Relaxed structures from a DFT study of these cases:
- an O vacancy with added 2 H near the interface of amorphous HfO2 on amorphous In2O3
- an O vacancy near the interface of amorphous HfO2 on amorphous In2O3

They can include metastable forms and reference structures, such as a clean host or a free molecule. Learned potentials proposed many of the starting structures, and made any amorphous part.

A periodic cell (H2Hf40In52O157, charge +4), relaxed in r2SCAN:
251
Lattice="11 0 0 0 11 0 0 0 26.2338" pbc="T T T"
Hf 7.515 8.137 0.011
O 0.051 9.535 0.108
O 1.562 1.051 0.174
Hf 5.413 5.486 0.164
O 9.457 7.096 0.181
O 5.928 9.56 0.214
O 3.667 6.478 0.279
In 9.458 10.948 0.444
O 7.557 0.896 0.699
O 10.796 4.537 0.686
In 1.678 5.636 0.941
O 2.634 3.695 0.964
O 2.917 9.854 1.07
In 0.7 2.725 1.192
In 5.638 0.351 1.414
O 6.231 7.238 1.431
In 4.044 8.161 1.503
O 8.61 9.243 1.543
O 3.804 1.352 1.632
O 9.928 1.659 1.705
In 7.984 2.795 2.018
O 5.393 4.712 1.977
In 10.851 8.426 1.98
O 1.788 7.505 2.156
In 2.236 0.195 2.526
O 6.107 2.082 2.632
In 4.189 3.123 2.706
O 8.169 4.728 2.906
O 1.098 5.04 2.961
O 1.356 2.01 3.143
O 0.302 10.239 3.114
O 5.606 10.192 3.241
In 6.388 5.965 3.343
In 7.47 9.22 3.259
In 10.079 5.324 3.445
O 4.324 7.446 3.488
O 10.111 7.441 3.664
In 10.324 1.35 3.805
O 8.305 1.974 4.015
In 2.368 6.517 3.952
O 3.501 4.513 4.198
O 7.251 7.543 4.333
In 6.363 0.98 4.538
O 10.431 3.424 4.516
O 2.748 10.589 4.515
O 4.377 2.007 4.646
In 1.551 3.641 4.609
In 4.296 9.071 4.892
O 7.919 10.431 4.882
In 0.871 9.671 5.14
O 6.421 5.028 5.333
In 8.353 3.59 5.433
O 2.29 8.115 5.389
O 9.303 5.489 5.589
In 8.989 7.522 5.562
O 10.718 0.51 5.663
O 1.364 5.594 5.661
In 4.814 3.739 5.802
In 3.25 0.911 6.142
O 6.759 2.4 6.179
O 5.147 10.707 6.18
O 1.843 2.569 6.377
O 10.37 8.9 6.442
In 9.002 10.558 6.623
O 4.67 7.91 6.657
In 10.802 5.021 7.017
In 6.083 6.326 7.082
In 2.692 6.754 7.086
O 7.612 7.872 7.113
O 4.241 5.201 7.284
O 9.707 3.161 7.371
In 0.35 1.614 7.493
O 4.249 2.36 7.461
O 1.893 10.89 7.558
In 6.048 1.373 7.826
In 5.758 9.33 7.878
O 7.437 10.758 8.078
O 1.609 5.051 8.204
O 10.107 6.519 8.303
O 10.145 0.122 8.361
In 3.013 3.632 8.547
O 7.319 5.156 8.572
O 1.728 7.746 8.636
In 0.365 9.284 8.568
O 4.734 10.964 8.989
In 8.271 7.196 9.06
O 6.014 7.662 9.123
O 1.546 2.168 9.343
In 8.729 3.517 9.286
In 2.676 0.326 9.555
O 6.688 2.384 9.563
In 0.698 6.118 9.725
O 9.56 8.883 9.689
O 10.442 4.415 10.001
In 8.657 10.834 9.956
In 6.058 4.503 10.139
O 4.081 4.098 10.249
O 1.326 10.03 10.462
O 9.382 1.821 10.625
In 5.62 0.834 10.8
O 6.675 10.006 10.908
In 0.398 2.929 11.038
O 7.92 7.317 11.191
In 5.704 8.005 11.18
O 3.636 1.019 11.334
O 7.848 4.286 11.275
O 3.598 7.45 11.278
O 0.466 7.208 11.469
O 1.675 4.757 11.558
O 5.731 5.885 11.751
In 9.678 8.303 11.796
In 2.022 8.634 11.84
In 3.655 5.426 11.933
O 9.031 10.322 12.045
In 8.289 2.611 12.377
O 6.691 1.268 12.496
O 1.026 1.679 12.737
In 7.679 5.861 12.726
O 10.258 3.689 12.877
In 0.216 5.551 12.925
In 3.144 2.166 12.953
In 10.546 0.128 13.153
O 4.339 3.771 13.228
In 7.162 10.31 13.155
O 5.818 8.694 13.262
O 0.201 9.166 13.319
O 9.5 6.824 13.411
O 3.106 9.072 13.595
O 9.239 1.59 13.984
O 7.167 3.604 14.154
O 3.983 6.18 14.271
O 1.52 4.083 14.355
Hf 0.136 2.725 14.577
O 6.709 6.113 14.576
O 0.842 6.664 14.61
O 3.592 1.072 14.668
Hf 4.549 8.147 14.742
O 8.636 9.247 14.682
Hf 5.359 4.444 14.827
In 2.214 10.46 14.79
O 6.817 0.386 15.137
O 0.475 0.617 15.105
Hf 10.434 8.124 15.055
Hf 7.864 2.269 15.532
Hf 2.327 5.665 15.528
O 9.684 3.64 15.617
O 1.163 8.958 15.823
O 6.147 8.466 16.006
O 3.545 4.056 16.095
Hf 4.856 0.711 16.248
O 5.825 2.674 16.235
O 3.806 9.805 16.162
O 9.306 6.596 16.265
Hf 7.21 6.854 16.396
Hf 8.011 10.116 16.401
O 9.03 0.887 16.558
O 3.284 7.208 16.551
O 5.71 5.448 16.742
O 0.917 2.366 16.839
O 10.017 9.507 16.865
Hf 10.941 0.628 17.224
Hf 9.46 4.761 17.215
O 1.274 5.113 17.212
O 8.019 3.3 17.4
Hf 2.287 8.672 17.439
O 6.251 10.83 17.52
Hf 2.513 3.361 17.652
O 3.625 1.14 17.752
O 7.855 8.391 17.861
Hf 6.235 4.029 18.008
O 1.441 10.562 18.121
O 7.708 5.678 18.183
O 0.64 7.636 18.217
H 5.165 7.641 18.398
O 4.451 3.354 18.683
Hf 9.862 8.646 18.754
O 8.54 10.47 18.759
O 10.478 4.382 18.884
Hf 6.675 9.728 19.049
O 10.41 1.379 19.124
O 5.669 7.83 19.208
Hf 0.852 5.875 19.305
Hf 2.934 0.148 19.448
O 2.411 4.678 19.418
O 3.089 8.91 19.39
O 2.042 2.23 19.566
O 9.327 7.005 19.834
O 6.34 4.515 20.041
O 4.946 10.456 19.962
Hf 0.142 2.941 20.236
Hf 7.3 6.341 20.179
Hf 9.02 0.512 20.446
O 10.394 9.735 20.356
Hf 3.734 3.288 20.525
O 7.166 1.573 20.567
O 0.719 7.312 20.839
Hf 4.403 8.48 21.006
O 7.269 10.064 21.028
O 3.699 1.285 21.135
O 0.238 4.855 21.216
O 9.477 2.451 21.288
O 1.868 10.627 21.279
O 8.435 5.121 21.356
O 5.632 6.98 21.499
Hf 5.701 0.588 21.635
Hf 7.371 3.405 21.681
H 2.395 6.978 21.724
Hf 0.789 9.035 21.825
O 3.124 4.559 21.931
Hf 9.919 6.475 21.94
O 7.943 7.586 21.929
O 5.337 2.74 22.012
O 0.942 2.471 22.092
O 2.848 7.716 22.175
O 9.307 0.096 22.407
O 4.729 9.811 22.436
Hf 2.26 1.025 22.819
O 10.058 8.497 22.751
Hf 8.147 9.484 22.946
O 6.412 4.676 23.027
Hf 1.238 4.402 23.129
Hf 10.062 1.819 23.377
O 8.033 2.63 23.402
O 0.529 6.339 23.358
Hf 6.738 6.599 23.383
O 6.671 0.181 23.456
Hf 4.422 4.294 23.534
O 2.932 2.712 23.82
O 0.66 0.515 23.857
O 9.015 6.313 23.863
O 1.288 8.887 23.923
O 10.631 3.676 24.119
O 4.746 6.283 24.09
O 6.579 8.553 24.131
O 3.29 0.155 24.316
O 2.583 5.1 24.44
Hf 2.718 7.151 24.428
Hf 5.134 10.106 24.588
Hf 10.512 7.868 24.798
O 8.846 9.254 24.921
O 9.184 1.183 25.041
Hf 7.239 1.918 25.148
O 3.625 8.802 25.105
O 5.047 3.728 25.4
O 5.34 1.044 25.514
In 9.288 4.958 25.545
O 7.038 6.263 25.453
Hf 1.871 10.196 25.522
O 1.185 7.129 25.762
In 3.451 2.175 25.866
O 7.823 3.573 26.194

A periodic cell (H2Hf40In52O157, charge +4), relaxed in r2SCAN:
251
Lattice="11 0 0 0 11 0 0 0 26.2338" pbc="T T T"
Hf 7.474 8.24 0.086
O 0.069 9.559 0.149
Hf 5.383 5.505 0.198
O 5.951 9.613 0.2
O 3.639 6.45 0.373
O 9.552 7.188 0.386
O 10.867 4.511 0.493
In 9.441 10.931 0.491
O 7.533 0.904 0.671
In 1.667 5.632 0.921
O 2.603 3.658 0.961
In 0.674 2.688 1.104
O 2.949 9.828 1.127
In 5.607 0.353 1.403
O 6.145 7.316 1.491
O 3.748 1.32 1.623
In 3.994 8.105 1.617
O 8.546 9.29 1.616
O 9.897 1.672 1.692
In 7.924 2.8 1.991
O 5.387 4.704 2.018
In 10.806 8.386 2.006
O 1.768 7.503 2.195
O 8.25 4.877 2.519
In 2.215 0.169 2.577
O 6.058 2.069 2.614
In 4.141 3.119 2.674
O 1.029 5.02 2.919
O 1.302 1.991 3.094
O 0.266 10.228 3.1
O 5.532 10.195 3.246
In 6.41 5.953 3.334
In 7.381 9.221 3.318
In 10.038 5.317 3.496
O 4.289 7.409 3.588
In 10.27 1.362 3.792
O 10.167 7.439 3.761
O 8.249 2.059 3.997
In 2.305 6.491 3.969
O 3.443 4.489 4.177
O 7.289 7.505 4.336
In 6.302 0.993 4.535
O 10.397 3.411 4.537
O 4.328 1.992 4.633
In 1.513 3.609 4.571
O 2.682 10.575 4.551
In 4.22 9.06 4.941
O 7.872 10.494 4.873
In 0.794 9.641 5.125
O 6.42 4.977 5.297
O 2.225 8.101 5.41
O 10.655 0.505 5.645
In 8.339 3.521 5.561
O 9.239 5.446 5.582
O 1.312 5.561 5.639
In 8.998 7.494 5.611
In 4.77 3.731 5.775
In 3.205 0.902 6.164
O 6.712 2.355 6.203
O 5.081 10.69 6.198
O 1.792 2.547 6.349
O 10.325 8.917 6.471
In 8.944 10.559 6.631
O 4.625 7.9 6.687
In 10.78 4.986 7.002
In 6.056 6.315 7.064
In 2.662 6.747 7.086
O 7.576 7.858 7.1
O 4.218 5.197 7.242
O 4.206 2.364 7.448
O 9.662 3.144 7.378
In 0.321 1.592 7.488
O 1.849 10.892 7.592
In 5.989 1.366 7.865
In 5.694 9.332 7.912
O 7.38 10.746 8.076
O 1.591 5.045 8.172
O 10.07 6.499 8.251
O 10.09 0.137 8.359
O 7.297 5.14 8.548
In 2.989 3.632 8.553
O 1.688 7.744 8.621
In 0.347 9.308 8.572
In 8.246 7.189 9.043
O 4.682 10.975 9.022
O 5.992 7.652 9.115
O 1.51 2.178 9.325
In 8.7 3.506 9.312
In 2.637 0.35 9.606
O 6.65 2.381 9.583
In 0.675 6.114 9.687
O 9.528 8.883 9.656
O 10.424 4.412 9.985
In 8.601 10.832 9.955
In 6.046 4.508 10.136
O 4.068 4.135 10.215
O 1.296 10.025 10.473
O 9.35 1.819 10.618
In 5.566 0.855 10.857
O 6.641 10.025 10.887
In 0.376 2.914 11.032
O 7.905 7.314 11.161
O 3.578 7.444 11.238
In 5.681 8.013 11.166
O 7.834 4.283 11.278
O 3.586 1.105 11.364
O 0.433 7.203 11.42
O 1.665 4.762 11.501
O 5.725 5.899 11.725
In 9.659 8.298 11.761
In 2.003 8.609 11.835
In 3.653 5.422 11.926
O 9.015 10.304 12.027
In 8.282 2.609 12.393
O 6.704 1.249 12.51
O 0.981 1.633 12.699
In 7.651 5.877 12.715
In 0.166 5.536 12.832
O 10.25 3.68 12.863
In 3.071 2.235 13.036
In 10.537 0.089 13.137
O 4.428 3.739 13.171
O 5.832 8.68 13.233
In 7.171 10.294 13.161
O 0.207 9.126 13.283
O 9.476 6.823 13.377
O 3.116 9.023 13.58
O 9.262 1.581 13.98
O 7.201 3.587 14.159
O 1.632 3.926 14.213
O 4.008 6.139 14.168
O 0.818 6.577 14.524
Hf 0.148 2.673 14.559
O 6.708 6.103 14.579
O 3.595 1.026 14.661
Hf 4.564 8.098 14.72
O 8.677 9.257 14.677
Hf 5.387 4.413 14.807
In 2.225 10.405 14.786
Hf 10.439 8.085 15.01
O 6.859 0.386 15.13
O 0.474 0.54 15.066
Hf 2.337 5.603 15.4
Hf 7.907 2.282 15.558
O 9.727 3.627 15.613
O 1.173 8.851 15.802
O 6.182 8.457 15.95
O 3.592 4.016 15.993
O 3.809 9.749 16.148
Hf 4.929 0.672 16.2
O 9.307 6.602 16.25
O 5.869 2.646 16.268
Hf 7.195 6.85 16.416
O 3.28 7.142 16.414
Hf 8.021 10.115 16.406
O 9.062 0.88 16.547
O 0.944 2.314 16.696
O 5.734 5.417 16.744
O 10.063 9.518 16.865
O 1.293 4.986 17.022
Hf 10.981 0.597 17.195
Hf 9.503 4.781 17.197
O 8.037 3.348 17.395
Hf 2.369 8.605 17.392
Hf 2.469 3.385 17.523
O 6.248 10.714 17.48
O 3.806 1.146 17.74
O 7.901 8.378 17.856
Hf 6.224 4.035 18.042
O 1.541 10.53 18.023
O 7.724 5.703 18.215
O 0.66 7.651 18.291
O 4.319 3.599 18.699
Hf 9.866 8.686 18.71
O 8.55 10.494 18.732
O 10.417 4.523 18.93
O 10.405 1.469 19.025
Hf 6.698 9.688 19.099
Hf 3.024 0.156 19.338
O 2.011 2.101 19.289
O 3.226 8.839 19.299
O 1.99 4.554 19.5
Hf 0.654 6.119 19.621
O 5.993 7.903 19.683
O 9.483 6.987 19.895
O 4.995 10.475 19.971
Hf 0.255 3.029 20.087
O 6.434 4.495 20.089
Hf 7.373 6.351 20.177
O 10.445 9.863 20.237
Hf 9.071 0.566 20.392
Hf 3.413 3.369 20.458
O 7.271 1.682 20.593
O 3.871 1.413 21.009
Hf 4.391 8.52 20.959
O 7.384 10.18 21.047
O 0.729 7.537 21.123
O 2.116 10.534 21.208
O 9.778 2.369 21.339
O 0.177 4.942 21.354
O 8.44 5.186 21.532
Hf 5.825 0.612 21.644
O 1.609 2.764 21.68
O 5.497 6.721 21.705
Hf 7.385 3.441 21.764
H 4.793 6.043 21.754
H 2.092 7.49 21.807
O 3.51 4.696 21.913
O 7.841 7.621 21.989
Hf 0.43 9.683 22.045
Hf 9.953 6.521 22.133
O 3.016 7.583 22.238
O 9.498 10.926 22.338
O 4.843 9.856 22.425
O 5.576 2.49 22.497
Hf 2.53 1.065 22.657
O 9.982 8.481 22.889
Hf 8.102 9.466 23
Hf 1.362 4.404 23.099
O 0.727 0.481 23.216
O 6.476 4.632 23.16
Hf 10.066 1.769 23.394
O 8.196 2.637 23.412
O 6.808 0.133 23.524
O 0.523 6.299 23.529
Hf 6.845 6.544 23.518
Hf 4.526 4.183 23.638
O 3.011 2.704 23.813
O 1.241 8.951 23.946
O 0.074 3.322 24.039
O 9.022 6.333 24.036
O 6.567 8.502 24.196
O 3.256 0.113 24.282
O 4.874 6.209 24.301
O 2.676 5.1 24.431
Hf 2.768 7.133 24.375
Hf 5.133 10.102 24.565
Hf 10.556 7.869 24.884
O 9.205 1.063 25.014
O 8.825 9.245 25.014
Hf 7.246 1.854 25.089
O 3.667 8.779 25.111
O 5.317 1.025 25.477
O 5.042 3.699 25.548
O 7.127 6.265 25.635
Hf 1.946 10.09 25.593
O 1.288 7.235 25.793
In 3.424 2.139 25.86
In 9.06 5.163 25.996
O 1.524 1.021 26.229
O 7.813 3.502 26.164

A periodic cell (H2Hf40In52O157, charge +4), relaxed in r2SCAN:
251
Lattice="11 0 0 0 11 0 0 0 26.2338" pbc="T T T"
Hf 7.479 8.214 0.035
O 0.071 9.561 0.124
Hf 5.392 5.514 0.158
O 5.981 9.632 0.151
O 3.622 6.454 0.318
O 9.523 7.182 0.329
O 10.825 4.506 0.521
In 9.424 10.924 0.46
O 7.529 0.916 0.688
In 1.648 5.619 0.924
O 2.588 3.662 0.963
In 0.668 2.679 1.105
O 2.941 9.826 1.126
In 5.604 0.349 1.393
O 6.13 7.323 1.446
O 3.751 1.325 1.613
In 3.982 8.09 1.6
O 8.56 9.274 1.587
O 9.903 1.651 1.682
In 7.936 2.798 2.005
O 5.356 4.723 1.984
In 10.801 8.388 1.986
O 1.766 7.489 2.184
In 2.23 0.167 2.584
O 6.056 2.079 2.61
O 8.198 4.833 2.638
In 4.144 3.121 2.675
O 1.027 5.015 2.929
O 1.307 1.982 3.093
O 0.279 10.214 3.102
O 5.544 10.187 3.223
In 6.378 5.944 3.335
In 7.395 9.208 3.286
In 10.031 5.308 3.492
O 4.289 7.393 3.572
O 10.14 7.431 3.729
In 10.277 1.333 3.782
O 8.255 2.011 3.994
In 2.301 6.479 3.972
O 3.441 4.479 4.182
O 7.261 7.505 4.326
In 6.31 0.972 4.523
O 10.388 3.393 4.513
O 2.699 10.553 4.546
O 4.331 1.979 4.629
In 1.504 3.601 4.58
In 4.238 9.036 4.939
O 7.878 10.455 4.867
In 0.81 9.629 5.132
O 6.41 4.974 5.304
O 2.237 8.082 5.413
In 8.349 3.514 5.532
O 10.668 0.489 5.643
O 9.255 5.441 5.598
In 8.979 7.487 5.588
O 1.311 5.546 5.654
In 4.773 3.714 5.779
In 3.217 0.886 6.154
O 6.717 2.35 6.185
O 5.101 10.671 6.18
O 1.799 2.531 6.349
O 10.329 8.89 6.459
In 8.959 10.544 6.62
O 4.638 7.878 6.689
In 10.78 4.987 7.038
In 6.065 6.288 7.074
In 2.668 6.726 7.098
O 7.582 7.839 7.108
O 4.223 5.172 7.258
O 9.667 3.125 7.364
In 0.33 1.577 7.491
O 4.213 2.341 7.451
O 1.859 10.867 7.566
In 6.006 1.344 7.84
In 5.729 9.302 7.901
O 7.401 10.732 8.068
O 1.605 5.037 8.195
O 10.092 6.504 8.291
O 10.11 0.107 8.355
In 3 3.612 8.561
O 7.302 5.124 8.556
O 1.705 7.726 8.64
In 0.343 9.267 8.573
O 4.705 10.939 8.992
In 8.254 7.171 9.061
O 6.006 7.628 9.129
O 1.528 2.15 9.332
In 8.702 3.479 9.299
In 2.652 0.309 9.566
O 6.661 2.363 9.563
In 0.691 6.094 9.728
O 9.54 8.861 9.68
O 10.447 4.371 9.935
In 8.63 10.811 9.957
In 6.049 4.491 10.145
O 4.072 4.098 10.242
O 1.307 10.008 10.463
O 9.362 1.802 10.619
In 5.602 0.811 10.814
O 6.681 9.996 10.876
In 0.382 2.916 11.039
O 7.92 7.289 11.187
In 5.701 7.982 11.182
O 3.619 1.016 11.327
O 7.849 4.269 11.266
O 3.591 7.425 11.257
O 1.661 4.749 11.536
O 0.456 7.19 11.465
O 5.731 5.863 11.755
In 9.673 8.284 11.792
In 2.02 8.61 11.835
In 3.65 5.407 11.947
O 9.039 10.301 12.037
In 8.283 2.595 12.38
O 6.697 1.24 12.491
O 1.01 1.668 12.729
In 7.677 5.844 12.736
O 10.248 3.688 12.863
In 0.216 5.537 12.931
In 3.124 2.145 12.968
In 10.544 0.103 13.165
O 4.353 3.729 13.208
O 5.833 8.681 13.228
In 7.179 10.287 13.156
O 0.227 9.148 13.315
O 9.5 6.817 13.408
O 3.123 9.037 13.581
O 9.255 1.588 13.976
O 7.18 3.596 14.14
O 3.982 6.138 14.215
O 1.518 4.064 14.34
O 3.595 1.021 14.644
Hf 0.127 2.712 14.581
O 6.699 6.107 14.58
O 0.832 6.618 14.627
Hf 4.558 8.114 14.728
O 8.684 9.276 14.668
Hf 5.363 4.416 14.816
In 2.219 10.411 14.789
O 6.856 0.401 15.116
O 0.496 0.599 15.095
Hf 10.45 8.107 15.051
Hf 7.87 2.271 15.538
Hf 2.355 5.641 15.518
O 9.671 3.639 15.623
O 1.187 8.894 15.827
O 6.183 8.495 15.937
O 3.56 4.013 16.059
Hf 4.898 0.683 16.212
O 5.826 2.667 16.228
O 3.813 9.785 16.155
O 9.283 6.601 16.253
Hf 7.174 6.876 16.407
O 3.337 7.21 16.434
Hf 8.034 10.133 16.393
O 9.071 0.904 16.535
O 5.695 5.434 16.729
O 0.928 2.393 16.779
O 10.066 9.534 16.858
Hf 10.986 0.62 17.201
Hf 9.368 4.768 17.209
O 1.449 5.184 17.305
O 7.965 3.304 17.411
Hf 2.379 8.634 17.425
O 6.257 10.762 17.463
Hf 2.528 3.335 17.636
O 3.751 1.163 17.736
O 7.919 8.4 17.825
Hf 6.184 4.053 18.035
O 1.524 10.531 18.052
O 7.682 5.709 18.178
O 0.663 7.678 18.267
Hf 9.878 8.684 18.716
O 8.55 10.517 18.713
O 4.356 3.522 18.807
O 10.417 4.438 18.849
O 10.418 1.448 19.04
Hf 6.698 9.707 19.055
O 3.232 8.839 19.338
Hf 3.01 0.094 19.391
O 2.054 2.034 19.376
Hf 0.706 5.953 19.353
O 5.969 7.902 19.529
O 2.036 4.42 19.565
O 9.496 6.971 19.845
O 5.019 10.489 19.941
O 6.465 4.534 20.041
Hf 0.297 2.984 20.105
Hf 7.309 6.414 20.182
O 10.384 9.847 20.276
Hf 9.046 0.585 20.376
O 7.256 1.686 20.6
Hf 3.513 3.271 20.604
O 0.745 7.541 21.022
Hf 4.506 8.374 20.979
O 7.354 10.186 21.02
O 3.797 1.257 21.091
O 0.185 4.965 21.245
O 1.99 10.569 21.223
O 9.778 2.38 21.328
H 1.564 7.386 21.546
Hf 5.79 0.596 21.581
O 8.373 5.239 21.574
O 5.662 6.749 21.644
O 1.573 2.726 21.74
Hf 7.308 3.504 21.718
O 3.298 4.756 21.937
O 7.943 7.683 21.923
O 5.331 2.801 22.029
H 3.31 6.391 22.003
Hf 9.951 6.547 22.032
Hf 0.354 9.79 22.103
O 3.108 7.35 22.211
O 9.465 10.961 22.34
O 4.841 9.766 22.39
Hf 2.463 1.057 22.709
O 9.996 8.493 22.876
Hf 8.09 9.474 22.971
Hf 1.319 4.452 23.06
O 0.658 0.494 23.333
O 8.061 2.535 23.335
O 6.512 4.569 23.288
Hf 10 1.82 23.382
O 0.527 6.336 23.439
Hf 6.82 6.541 23.391
O 6.714 0.166 23.453
Hf 4.495 4.265 23.579
O 3.069 2.692 23.796
O 1.283 8.939 23.917
O 10.958 3.416 24
O 9.044 6.358 23.979
O 4.849 6.237 24.249
O 6.591 8.494 24.155
O 3.269 0.092 24.27
O 2.628 5.098 24.434
Hf 2.758 7.133 24.423
Hf 5.136 10.091 24.54
Hf 10.542 7.871 24.847
O 9.175 1.121 25.025
O 8.829 9.282 24.985
Hf 7.227 1.896 25.127
O 3.665 8.781 25.128
O 5.318 1.041 25.46
O 5.021 3.721 25.492
O 7.118 6.264 25.577
Hf 1.945 10.107 25.59
In 9.085 5.155 25.846
O 1.239 7.199 25.784
In 3.44 2.174 25.855
O 1.544 1.04 26.206
O 7.805 3.535 26.172

A periodic cell (H2Hf40In52O157, charge +2), relaxed in r2SCAN:
251
Lattice="11 0 0 0 11 0 0 0 26.2338" pbc="T T T"
O 10.872 9.484 0.015
O 5.825 9.48 0.246
Hf 5.488 5.529 0.322
O 9.504 7.155 0.292
Hf 7.689 8.147 0.251
O 10.953 4.56 0.4
O 1.053 0.837 0.536
O 3.803 6.5 0.522
In 9.817 0.223 0.646
O 7.725 0.837 0.728
In 1.739 5.702 0.71
O 2.693 3.682 0.987
O 2.786 9.705 1.119
In 5.717 0.355 1.383
In 0.737 2.892 1.379
In 4.303 8.316 1.455
O 3.77 1.286 1.59
O 6.409 7.227 1.641
O 8.646 9.334 1.693
O 9.878 1.983 1.889
In 10.699 8.356 1.933
In 7.917 2.903 2.032
O 5.542 4.641 2.088
O 1.504 7.323 2.123
In 2.111 0.174 2.462
O 6.097 2.038 2.614
In 4.18 3.089 2.687
O 1 4.806 2.86
O 8.241 4.797 2.923
O 0.175 10.229 3.057
O 5.591 10.189 3.22
O 1.344 1.983 3.266
In 6.48 5.958 3.442
O 4.235 7.525 3.428
In 7.454 9.22 3.36
In 10.12 5.357 3.58
In 2.346 6.489 3.821
O 10.053 7.481 3.776
In 10.261 1.471 3.924
O 8.229 2.082 4.098
O 3.492 4.532 4.16
O 7.166 7.587 4.49
O 2.648 10.596 4.504
In 6.321 0.995 4.565
O 4.34 2.02 4.641
In 1.579 3.629 4.625
O 10.438 3.466 4.778
In 4.202 9.082 4.865
O 7.878 10.501 4.928
In 0.757 9.615 5.027
O 2.213 8.094 5.307
O 6.397 5.021 5.406
In 8.267 3.607 5.561
O 9.196 5.505 5.629
O 1.299 5.612 5.553
O 10.688 0.504 5.694
In 8.955 7.536 5.658
In 4.773 3.735 5.814
In 3.186 0.897 6.136
O 6.671 2.398 6.243
O 5.068 10.7 6.167
O 1.822 2.588 6.423
O 10.341 8.933 6.476
O 4.593 7.925 6.644
In 8.963 10.582 6.665
In 10.767 4.944 6.921
In 2.619 6.766 6.998
In 6.004 6.356 7.135
O 4.159 5.214 7.24
O 7.556 7.919 7.164
In 0.316 1.624 7.522
O 4.193 2.352 7.471
O 9.642 3.151 7.46
O 1.865 10.931 7.622
In 5.989 1.393 7.91
In 5.698 9.357 7.865
O 1.527 5.038 8.129
O 7.386 10.779 8.09
O 10.011 6.426 8.23
O 10.099 0.154 8.394
In 2.95 3.646 8.528
In 0.384 9.358 8.549
O 7.279 5.158 8.597
O 1.651 7.736 8.555
O 4.699 10.97 9.04
In 8.241 7.203 9.057
O 5.942 7.672 9.095
O 1.487 2.2 9.359
In 8.738 3.572 9.372
In 2.661 0.39 9.613
O 6.633 2.379 9.642
In 0.611 6.141 9.62
O 9.573 8.874 9.657
In 8.62 10.839 9.984
O 4.043 4.185 10.172
In 6.037 4.467 10.165
O 10.431 4.469 10.158
O 1.335 10.024 10.44
O 9.355 1.849 10.64
In 5.575 0.843 10.902
O 6.673 10.027 10.879
In 0.378 2.882 11.099
In 5.664 8.036 11.138
O 7.923 7.341 11.162
O 3.569 7.454 11.208
O 7.816 4.266 11.339
O 3.593 1.172 11.359
O 0.478 7.138 11.419
O 1.723 4.637 11.645
O 5.731 5.928 11.684
In 9.703 8.291 11.756
In 1.997 8.614 11.813
In 3.667 5.437 11.904
O 9.052 10.311 12.039
In 8.307 2.587 12.447
O 6.741 1.206 12.542
In 7.638 5.91 12.705
O 0.968 1.571 12.761
O 10.252 3.66 12.939
In 0.188 5.508 12.862
In 3.046 2.308 13.039
O 4.511 3.735 13.142
O 5.836 8.665 13.191
In 7.211 10.249 13.186
O 0.187 9.034 13.252
In 10.526 10.999 13.299
O 9.492 6.799 13.373
O 3.118 9.097 13.515
O 9.292 1.539 14.042
O 3.933 6.153 14.073
O 7.272 3.455 14.23
O 1.684 3.845 14.255
O 3.704 1.04 14.587
Hf 0.143 2.648 14.617
O 6.684 6.004 14.558
O 0.759 6.37 14.727
Hf 4.521 8.115 14.676
O 8.708 9.253 14.661
Hf 5.485 4.261 14.813
In 2.272 10.479 14.758
Hf 10.376 7.986 15.055
O 6.922 0.32 15.168
O 0.534 0.554 15.174
Hf 2.492 5.495 15.345
Hf 7.982 2.152 15.643
O 1.151 8.845 15.631
O 9.719 3.602 15.716
O 6.152 8.41 15.853
O 3.645 3.895 15.971
O 3.831 9.748 16.064
Hf 4.968 0.586 16.159
O 9.182 6.489 16.232
O 5.925 2.562 16.268
O 3.31 7.163 16.305
Hf 7.122 6.818 16.44
Hf 8.088 10.019 16.488
O 9.193 0.761 16.612
O 0.957 2.483 16.647
O 5.732 5.314 16.717
O 10.014 9.211 16.877
Hf 2.149 8.493 17.248
Hf 9.342 4.736 17.307
O 1.792 5.115 17.336
Hf 0.143 0.787 17.405
H 0.883 4.772 17.388
O 8.056 3.176 17.52
O 6.25 10.666 17.494
O 3.653 1.147 17.576
Hf 2.705 3.059 17.632
O 7.788 8.331 17.811
Hf 6.272 3.942 18.023
O 1.502 10.364 17.984
O 0.689 7.459 18.217
O 7.646 5.599 18.268
O 4.473 3.327 18.604
H 4.243 8.805 18.62
O 10.729 4.505 18.674
Hf 9.904 8.618 18.836
O 8.522 10.355 18.809
O 10.15 1.564 19.033
O 1.585 1.705 18.99
O 3.374 8.89 19.051
Hf 6.611 9.647 19.153
Hf 2.954 0.194 19.394
O 5.763 7.83 19.438
O 2.213 3.996 19.59
Hf 1.262 5.93 19.559
O 9.087 7.168 19.916
O 4.972 10.732 19.874
Hf 0.292 2.956 20.123
O 6.173 4.428 20.089
Hf 7.158 6.374 20.217
O 10.494 9.883 20.294
Hf 8.979 0.594 20.424
O 7.232 1.772 20.596
Hf 4.14 3.664 20.561
Hf 4.013 7.484 20.663
O 3.66 1.69 20.803
O 0.538 7.437 20.758
O 7.201 10.224 21.052
O 0.295 4.916 21.166
O 2.002 10.656 21.155
O 9.631 2.475 21.316
O 8.438 5.115 21.295
Hf 5.651 0.74 21.54
O 5.469 6.501 21.525
Hf 7.463 3.459 21.837
Hf 0.826 9.128 21.82
Hf 9.874 6.525 21.894
O 1.138 2.474 21.951
O 3.206 4.731 21.98
O 7.775 7.568 21.974
O 5.388 2.82 22.148
O 2.779 7.994 22.104
O 9.312 0.108 22.366
O 9.986 8.51 22.685
O 4.269 10.899 22.717
Hf 2.515 1.058 22.797
Hf 8.03 9.541 22.901
Hf 1.326 4.425 23.051
O 6.483 4.735 23.226
Hf 10.24 1.747 23.274
O 0.575 6.389 23.271
Hf 6.562 6.746 23.442
O 6.784 0.278 23.497
O 8.229 2.714 23.49
Hf 4.451 4.386 23.641
O 6.153 8.784 23.633
O 0.823 0.507 23.689
O 2.993 2.807 23.804
O 9.103 6.264 23.898
O 1.153 8.97 23.879
O 10.758 3.614 23.998
O 4.616 6.405 24.039
Hf 2.629 7.272 24.111
O 2.525 5.199 24.492
Hf 5.033 10.271 24.539
Hf 10.45 7.848 24.743
O 3.128 0.426 24.842
O 8.55 8.992 24.819
O 3.523 8.902 24.943
O 9.387 1.076 25.007
Hf 7.449 1.732 25.106
In 9.382 4.714 25.314
O 4.964 3.879 25.53
O 6.905 6.526 25.467
O 5.485 1.116 25.558
O 1.247 7.3 25.65
Hf 1.787 10.095 25.582
In 3.54 2.234 25.88
O 7.856 3.532 26.153
